Relaxed structures from a DFT study of these cases:
- the reaction Al(SCH3)* + CH3SH(g) → Al(SCH3)2* + H* (on O) at a top Al atom (originally bonded to 3 O) on bare α-Al2O3(0001)
- a top Al atom (originally bonded to 3 O) carrying 1 SCH3 (the surface has 1 H on its O atoms) on bare α-Al2O3(0001)
- a top Al atom (originally bonded to 3 O) carrying 2 SCH3 (the surface has 2 H on its O atoms) on bare α-Al2O3(0001)

They can include metastable forms and reference structures, such as a clean host or a free molecule. Learned potentials proposed many of the starting structures, and made any amorphous part.

A slab (Al56C2H8O84S2), relaxed in r2SCAN+rVV10 with the first 35 atoms held:
152
Lattice="12.5758 0 0 -6.2879 10.891 0 0 0 27.5" pbc="T T F"
Al 0.001 0 6
Al 8.085 1.556 6
Al 3.594 3.112 6
Al -0.897 4.668 6
Al 7.187 6.224 6
Al 2.696 7.78 6
Al -1.796 9.335 6
O 11.002 0.59 6.137
O 1.299 1.069 6.137
O 3.871 1.453 6.137
O 6.511 2.146 6.137
O 9.383 2.625 6.137
O -0.621 3.009 6.137
O 2.019 3.702 6.137
O 4.892 4.181 6.137
O 7.464 4.565 6.137
O -2.472 5.258 6.137
O 0.401 5.737 6.137
O 2.972 6.121 6.137
O 5.612 6.814 6.137
O -4.091 7.293 6.137
O -1.519 7.677 6.137
O 1.121 8.369 6.137
O 3.994 8.848 6.137
O 6.565 9.233 6.137
O -3.37 9.925 6.137
O -0.498 10.404 6.137
O 2.074 10.789 6.137
Al 5.391 1.038 7.002
Al 0.899 2.594 7.002
Al 8.984 4.149 7.002
Al 4.492 5.705 7.002
Al 0.001 7.261 7.002
Al -4.491 8.817 7.002
Al 3.594 10.373 7.002
Al 2.698 0.521 7.283
Al 10.78 2.077 7.279
Al 6.288 3.631 7.283
Al 1.798 5.184 7.284
Al -2.693 6.741 7.283
Al 5.388 8.298 7.283
Al 0.9 9.852 7.283
O 4.272 0.057 8.291
O 6.785 0.556 8.279
O 9.593 0.929 8.276
O -0.21 1.618 8.272
O 2.303 2.111 8.282
O 5.1 2.486 8.285
O 7.861 3.178 8.277
O 10.381 3.678 8.277
O 0.616 4.05 8.279
O 3.383 4.73 8.275
O 5.891 5.228 8.277
O 8.694 5.609 8.289
O -1.114 6.291 8.278
O 1.405 6.786 8.281
O 4.206 7.153 8.275
O 6.974 7.841 8.283
O -3.085 8.342 8.289
O -0.286 8.714 8.285
O 2.479 9.395 8.284
O 5.001 9.892 8.284
O -4.773 10.265 8.283
Al 0.011 0.005 9.161
Al 8.073 1.551 9.153
Al 3.594 3.117 9.18
Al -0.894 4.678 9.177
Al 7.173 6.221 9.177
Al 2.705 7.773 9.179
Al -1.787 9.335 9.188
Al 5.382 1.04 9.591
Al 0.923 2.595 9.6
Al 8.967 4.169 9.605
Al 4.488 5.7 9.583
Al 0.013 7.259 9.574
Al -4.488 8.811 9.563
Al 3.587 10.352 9.601
O 11.195 0.489 10.441
O 9.181 2.517 10.421
O -0.622 3.217 10.424
O 8.379 0.121 10.48
O 1.095 0.971 10.485
O 3.873 1.654 10.49
O 6.682 2.032 10.478
O 2.216 3.594 10.451
O 4.711 4.09 10.485
O 7.462 4.793 10.473
O -2.288 5.119 10.486
O 0.205 5.655 10.479
O 2.985 6.319 10.483
O 5.777 6.7 10.479
O 8.306 7.205 10.492
O -1.494 7.873 10.488
O 1.292 8.257 10.487
O 3.808 8.73 10.457
O 6.592 9.425 10.492
O -3.218 9.794 10.517
O -0.684 10.314 10.492
Al 10.758 2.101 11.2
Al -2.676 6.705 11.446
Al 2.675 0.545 11.51
Al 6.298 3.636 11.481
Al 1.776 5.163 11.462
Al 5.37 8.298 11.483
Al 0.926 9.865 11.493
Al 8.114 1.571 11.734
Al 6.278 10.887 11.746
Al 3.579 3.105 11.765
Al -0.961 4.601 11.807
Al 7.172 6.194 11.759
Al 2.696 7.786 11.762
Al -1.791 9.332 11.78
O 0.619 4.206 12.546
Al -4.487 8.815 12.542
O 7.002 0.474 12.636
O 9.687 1.124 12.598
O 2.447 2.017 12.638
O 5.121 2.69 12.617
O 7.715 3.088 12.597
O 3.176 4.624 12.637
O 6.055 5.109 12.632
O 8.722 5.735 12.577
O -1.311 6.158 12.644
O 1.576 6.659 12.618
O 4.209 7.364 12.638
O 6.789 7.732 12.618
O -2.912 8.19 12.622
O -0.265 8.917 12.625
O 2.317 9.317 12.616
O 5.135 9.795 12.582
O -4.783 10.479 12.63
O -2.192 10.861 12.636
O -0.366 1.504 12.707
O 10.581 3.4 12.66
H 8.419 3.752 12.675
Al 4.476 5.697 12.73
Al -0.006 7.243 12.657
Al 5.406 1.033 12.752
Al 3.596 10.312 13.141
Al 0.95 2.645 13.173
H 8.894 5.98 13.487
Al 10.837 2.057 13.769
H -0.896 5.045 14.758
H 6.135 10.388 15.047
S 10.148 0.322 15.267
S -0.011 2.849 15.293
H 0.805 5.114 15.256
C -0.163 4.663 15.465
C 5.431 10.5 15.871
H 5.206 9.525 16.298
H -0.465 4.872 16.488
H 12.122 0.267 16.635

A slab (Al56C2H8O84S2), relaxed in r2SCAN+rVV10 with the first 35 atoms held:
152
Lattice="12.5758 0 0 -6.2879 10.891 0 0 0 27.5" pbc="T T F"
Al 0.001 0 6
Al 8.085 1.556 6
Al 3.594 3.112 6
Al -0.897 4.668 6
Al 7.187 6.224 6
Al 2.696 7.78 6
Al -1.796 9.335 6
O 11.002 0.59 6.137
O 1.299 1.069 6.137
O 3.871 1.453 6.137
O 6.511 2.146 6.137
O 9.383 2.625 6.137
O -0.621 3.009 6.137
O 2.019 3.702 6.137
O 4.892 4.181 6.137
O 7.464 4.565 6.137
O -2.472 5.258 6.137
O 0.401 5.737 6.137
O 2.972 6.121 6.137
O 5.612 6.814 6.137
O -4.091 7.293 6.137
O -1.519 7.677 6.137
O 1.121 8.369 6.137
O 3.994 8.848 6.137
O 6.565 9.233 6.137
O -3.37 9.925 6.137
O -0.498 10.404 6.137
O 2.074 10.789 6.137
Al 5.391 1.038 7.002
Al 0.899 2.594 7.002
Al 8.984 4.149 7.002
Al 4.492 5.705 7.002
Al 0.001 7.261 7.002
Al -4.491 8.817 7.002
Al 3.594 10.373 7.002
Al 2.696 0.519 7.283
Al 10.781 2.077 7.279
Al 6.289 3.633 7.282
Al 1.797 5.186 7.283
Al -2.695 6.741 7.284
Al 5.39 8.298 7.284
Al 0.899 9.851 7.283
O 4.277 0.058 8.289
O 6.786 0.556 8.279
O 9.594 0.933 8.279
O -0.208 1.615 8.274
O 2.307 2.108 8.285
O 5.099 2.486 8.285
O 7.861 3.174 8.275
O 10.381 3.674 8.281
O 0.618 4.047 8.276
O 3.381 4.732 8.274
O 5.89 5.231 8.276
O 8.696 5.605 8.286
O -1.114 6.291 8.278
O 1.404 6.789 8.281
O 4.204 7.155 8.276
O 6.971 7.841 8.284
O -3.088 8.338 8.285
O -0.288 8.718 8.289
O 2.477 9.399 8.285
O 4.996 9.894 8.281
O -4.773 10.265 8.28
Al 8.076 1.551 9.151
Al 3.592 3.121 9.178
Al -0.891 4.678 9.175
Al 7.178 6.224 9.181
Al 2.701 7.777 9.179
Al -1.8 9.331 9.186
Al -6.277 10.889 9.16
Al 5.382 1.036 9.572
Al 0.925 2.59 9.6
Al 8.971 4.175 9.605
Al 4.488 5.708 9.576
Al 0.008 7.26 9.581
Al -4.49 8.805 9.586
Al 3.59 10.354 9.602
O 11.19 0.496 10.445
O 9.165 2.526 10.441
O -0.616 3.214 10.422
O 8.382 0.125 10.483
O 1.098 0.965 10.491
O 3.887 1.647 10.503
O 6.679 2.031 10.476
O 2.221 3.587 10.45
O 4.705 4.09 10.472
O 7.451 4.778 10.453
O -2.282 5.116 10.49
O 0.215 5.648 10.47
O 2.988 6.319 10.483
O 5.775 6.693 10.486
O 8.303 7.191 10.487
O -1.497 7.877 10.49
O 1.295 8.26 10.488
O 3.809 8.733 10.458
O 6.573 9.434 10.476
O -3.202 9.802 10.49
O -0.676 10.334 10.51
Al 10.758 2.112 11.203
Al 6.281 3.646 11.421
Al 2.67 0.522 11.506
Al 1.784 5.166 11.458
Al -2.684 6.697 11.486
Al 5.381 8.298 11.478
Al 0.932 9.862 11.497
Al 8.117 1.568 11.735
Al 6.278 10.878 11.743
Al 3.574 3.101 11.77
Al -0.934 4.61 11.797
Al 7.198 6.183 11.769
Al 2.702 7.79 11.763
Al -1.8 9.32 11.77
O 0.638 4.204 12.541
O 7.005 0.479 12.642
Al 5.392 1.014 12.616
O 9.684 1.137 12.609
O 2.447 2.006 12.636
O 5.132 2.688 12.609
O 7.723 3.121 12.578
O 3.188 4.625 12.631
O 6.06 5.09 12.623
O 8.726 5.778 12.613
O -1.286 6.159 12.634
O 1.583 6.664 12.619
O 4.215 7.367 12.636
O 6.788 7.725 12.621
O -2.912 8.197 12.625
O -0.265 8.922 12.624
O 2.322 9.322 12.62
O 5.137 9.794 12.589
O -4.788 10.456 12.636
O -2.21 10.844 12.632
O -0.364 1.501 12.709
O 10.6 3.417 12.656
H 8.899 4.831 12.721
Al 4.487 5.701 12.712
Al 0.003 7.252 12.689
Al -4.487 8.794 12.725
Al 3.601 10.32 13.145
Al 0.953 2.641 13.17
H 7.344 3.137 13.459
Al 10.846 2.074 13.769
H -0.975 5.04 14.795
H 0.762 5.14 15.147
H 6.152 10.475 15.105
S 10.139 0.342 15.269
S -0.012 2.864 15.29
C -0.179 4.68 15.442
C 5.415 10.533 15.904
H 5.2 9.535 16.281
H -0.4 4.9 16.484
H 12.061 0.277 16.71

A slab (Al56C2H8O84S2), relaxed in r2SCAN+rVV10 with the first 35 atoms held:
152
Lattice="12.5758 0 0 -6.2879 10.891 0 0 0 27.5" pbc="T T F"
Al 0.001 0 6
Al 8.085 1.556 6
Al 3.594 3.112 6
Al -0.897 4.668 6
Al 7.187 6.224 6
Al 2.696 7.78 6
Al -1.796 9.335 6
O 11.002 0.59 6.137
O 1.299 1.069 6.137
O 3.871 1.453 6.137
O 6.511 2.146 6.137
O 9.383 2.625 6.137
O -0.621 3.009 6.137
O 2.019 3.702 6.137
O 4.892 4.181 6.137
O 7.464 4.565 6.137
O -2.472 5.258 6.137
O 0.401 5.737 6.137
O 2.972 6.121 6.137
O 5.612 6.814 6.137
O -4.091 7.293 6.137
O -1.519 7.677 6.137
O 1.121 8.369 6.137
O 3.994 8.848 6.137
O 6.565 9.233 6.137
O -3.37 9.925 6.137
O -0.498 10.404 6.137
O 2.074 10.789 6.137
Al 5.391 1.038 7.002
Al 0.899 2.594 7.002
Al 8.984 4.149 7.002
Al 4.492 5.705 7.002
Al 0.001 7.261 7.002
Al -4.491 8.817 7.002
Al 3.594 10.373 7.002
Al 2.693 0.519 7.283
Al 10.782 2.077 7.28
Al 6.29 3.636 7.281
Al 1.797 5.187 7.284
Al -2.695 6.741 7.285
Al 5.39 8.298 7.285
Al 0.9 9.849 7.283
O 4.28 0.057 8.29
O 6.787 0.558 8.279
O 9.597 0.934 8.277
O -0.204 1.615 8.273
O 2.315 2.108 8.292
O 5.097 2.486 8.284
O 7.858 3.168 8.28
O 10.381 3.673 8.282
O 0.62 4.047 8.277
O 3.38 4.735 8.271
O 5.89 5.23 8.273
O 8.694 5.601 8.285
O -1.114 6.293 8.28
O 1.402 6.793 8.281
O 4.203 7.156 8.276
O 6.971 7.84 8.283
O -3.09 8.335 8.283
O -0.292 8.727 8.299
O 2.477 9.399 8.283
O 4.996 9.894 8.28
O -4.771 10.265 8.278
Al 8.085 1.544 9.156
Al 3.594 3.135 9.184
Al -0.89 4.679 9.177
Al 7.177 6.223 9.181
Al 2.7 7.779 9.181
Al -1.815 9.325 9.195
Al -6.274 10.887 9.161
Al 5.383 1.038 9.53
Al 0.927 2.586 9.604
Al 8.97 4.174 9.608
Al 4.488 5.714 9.579
Al 0.008 7.265 9.586
Al -4.493 8.802 9.593
Al 3.595 10.352 9.603
O 11.193 0.498 10.442
O 9.16 2.524 10.445
O -0.615 3.213 10.421
O 8.389 0.125 10.478
O 1.102 0.962 10.492
O 3.919 1.629 10.529
O 6.655 2.017 10.492
O 2.228 3.582 10.453
O 4.702 4.095 10.464
O 7.448 4.773 10.455
O -2.282 5.116 10.489
O 0.215 5.649 10.471
O 2.983 6.322 10.48
O 5.778 6.696 10.483
O 8.304 7.183 10.482
O -1.497 7.888 10.495
O 1.295 8.267 10.493
O 3.808 8.732 10.459
O 6.571 9.435 10.471
O -3.2 9.797 10.482
O -0.672 10.38 10.548
Al 10.76 2.109 11.205
Al 6.275 3.655 11.431
Al 2.664 0.512 11.527
Al 1.784 5.167 11.46
Al -2.689 6.695 11.489
Al 5.384 8.298 11.477
Al 0.945 9.861 11.518
Al 8.127 1.565 11.746
Al 6.279 10.876 11.744
Al 3.574 3.106 11.79
Al -0.936 4.607 11.799
Al 7.197 6.186 11.768
Al 2.704 7.789 11.765
Al -1.811 9.316 11.795
Al 5.388 1.01 12.305
O 0.637 4.202 12.541
O 6.998 0.481 12.62
O 9.692 1.126 12.609
O 2.436 2.009 12.634
O 5.139 2.683 12.584
O 7.722 3.115 12.591
O 3.188 4.633 12.638
O 6.06 5.096 12.626
O 8.722 5.775 12.613
O -1.29 6.158 12.633
O 1.583 6.663 12.62
O 4.217 7.366 12.635
O 6.788 7.724 12.62
O -2.925 8.191 12.635
O -0.265 8.914 12.626
O 2.329 9.319 12.636
O 5.141 9.791 12.583
O -4.792 10.45 12.638
O -2.21 10.851 12.618
O -0.366 1.497 12.713
O 10.597 3.411 12.652
H 8.883 4.826 12.729
Al 4.489 5.704 12.741
Al 0.002 7.246 12.696
Al -4.496 8.794 12.782
Al 0.946 2.64 13.183
Al 3.615 10.309 13.163
H 7.283 3.082 13.445
Al 10.843 2.069 13.771
H 7.879 0.865 14.757
H -0.968 5.06 14.79
H 0.771 5.136 15.137
S 10.201 0.284 15.301
S -0.041 2.87 15.296
C -0.175 4.691 15.437
C 8.462 0.753 15.671
H 8.464 1.672 16.252
H 1.745 10.843 16.268
H -0.391 4.92 16.478
